Relaxed structures: Zn0.375Cd0.625Se/Hg0.125Zn0.5625Cd0.0625Mg0.25Se on InP(001)

Each layer is strained to the substrate's lattice, and an alloy is one quasirandom cell.

Bulk Hg0.125Zn0.5625Cd0.0625Mg0.25Se, strained in its (001) plane (1 Cd, 2 Hg, 4 Mg, 16 Se and 9 Zn atoms), relaxed in r2SCAN+rVV10:
32
Lattice="8.3226 0 0 0 8.3226 0 0 0 11.4208" pbc="T T T"
Mg 4.155 8.321 0.748
Hg 0.05 0.008 0.766
Zn 0.028 4.181 0.78
Zn 4.13 4.179 0.766
Se 6.25 4.228 2.087
Se 2.067 4.148 2.175
Se 6.189 8.264 2.28
Se 2.167 0.001 2.357
Zn 2.056 2.122 3.609
Mg 6.252 2.135 3.6
Zn 2.062 6.185 3.59
Zn 6.268 6.189 3.574
Se 4.166 6.122 4.886
Se 0.07 2.08 5.042
Se 4.088 2.191 4.962
Se 0.004 6.231 4.972
Zn 0.037 4.184 6.36
Zn 4.127 4.188 6.363
Zn 0.037 8.291 6.375
Cd 4.12 8.286 6.38
Se 6.238 4.099 7.627
Se 6.353 0.058 7.781
Se 2.086 4.228 7.754
Se 1.968 8.252 7.912
Zn 2.063 6.181 9.238
Mg 2.08 2.136 9.255
Mg 6.242 2.139 9.259
Hg 6.223 6.179 9.271
Se 0.002 2.232 10.727
Se 0.12 6.119 10.724
Se 4.011 6.178 10.75
Se 4.161 2.15 10.763

A superlattice of the two layers (16 Cd, 3 Hg, 6 Mg, 48 Se and 23 Zn atoms), relaxed in r2SCAN:
96
Lattice="8.3226 0 0 0 8.3226 0 0 0 35.1658" pbc="T T T"
Zn 0.026 0.034 0.744
Cd 4.164 0.033 0.788
Cd 0.018 4.138 0.801
Cd 4.159 4.138 0.856
Se 6.384 0.118 2.238
Se 1.965 0.105 2.259
Se 2.073 4.054 2.44
Se 6.265 4.05 2.42
Zn 2.048 2.027 3.811
Zn 6.3 2.031 3.804
Cd 2.043 6.299 3.807
Cd 6.305 6.304 3.781
Se 4.176 1.945 5.116
Se 0.011 2.067 5.252
Se 4.182 6.344 5.317
Se 0.006 6.235 5.447
Zn 0.017 0.034 6.687
Zn 4.183 0.035 6.676
Zn 0.014 4.108 6.696
Cd 4.175 4.089 6.689
Se 2.096 0.017 8.014
Se 6.261 0.018 8.017
Se 1.973 4.159 8.16
Se 6.375 4.158 8.161
Cd 2.024 2.032 9.701
Cd 6.308 2.033 9.702
Cd 2.028 6.307 9.711
Cd 6.306 6.306 9.71
Se 4.166 2.06 11.204
Se 4.167 6.279 11.261
Se 0.003 1.947 11.384
Se 0.004 6.401 11.438
Cd 4.164 4.14 12.788
Cd 8.318 4.15 12.829
Cd 4.164 0.043 12.886
Zn 8.318 0.049 12.936
Se 1.987 0.132 14.398
Se 6.331 0.126 14.41
Se 2.099 4.059 14.403
Se 6.22 4.065 14.413
Cd 2.083 6.249 15.845
Zn 2.086 2.113 15.884
Zn 6.222 2.113 15.888
Cd 6.222 6.248 15.873
Se 8.317 2.21 17.228
Se 4.153 2.123 17.284
Se 0.003 6.144 17.423
Se 4.139 6.193 17.476
Mg 4.15 0.035 18.808
Hg 0.011 0.081 18.812
Zn 0.006 4.129 18.779
Zn 4.141 4.118 18.784
Se 6.25 4.158 20.13
Se 2.058 4.112 20.171
Se 6.169 8.271 20.348
Se 2.142 0.002 20.379
Zn 2.056 2.113 21.645
Zn 2.054 6.164 21.592
Zn 6.263 6.158 21.588
Mg 6.264 2.113 21.677
Se 4.155 6.109 22.901
Se 4.082 2.183 23.001
Se 0.001 6.221 22.992
Se 0.081 2.075 23.091
Zn 0.034 4.183 24.395
Zn 4.119 4.183 24.391
Zn 0.036 8.283 24.41
Cd 4.115 8.272 24.409
Se 6.231 4.089 25.66
Se 6.347 0.063 25.82
Se 2.082 4.213 25.789
Se 1.966 8.244 25.952
Mg 2.078 2.125 27.298
Mg 6.234 2.141 27.311
Zn 2.056 6.164 27.268
Hg 6.21 6.175 27.297
Se 0.112 6.104 28.746
Se 0 2.248 28.767
Se 4.152 2.156 28.808
Se 4.002 6.163 28.777
Hg 0.045 0.002 30.185
Zn 4.125 4.183 30.245
Mg 4.126 8.306 30.176
Zn 0.029 4.191 30.257
Se 6.248 4.249 31.569
Se 2.065 4.172 31.672
Se 6.171 8.24 31.674
Se 2.154 8.314 31.782
Zn 2.067 2.102 33.047
Mg 6.262 2.099 32.983
Zn 2.062 6.223 33.093
Zn 6.258 6.222 33.055
Se 0.047 1.997 34.428
Se 4.124 2.119 34.358
Se 4.17 6.214 34.404
Se 8.315 6.327 34.47
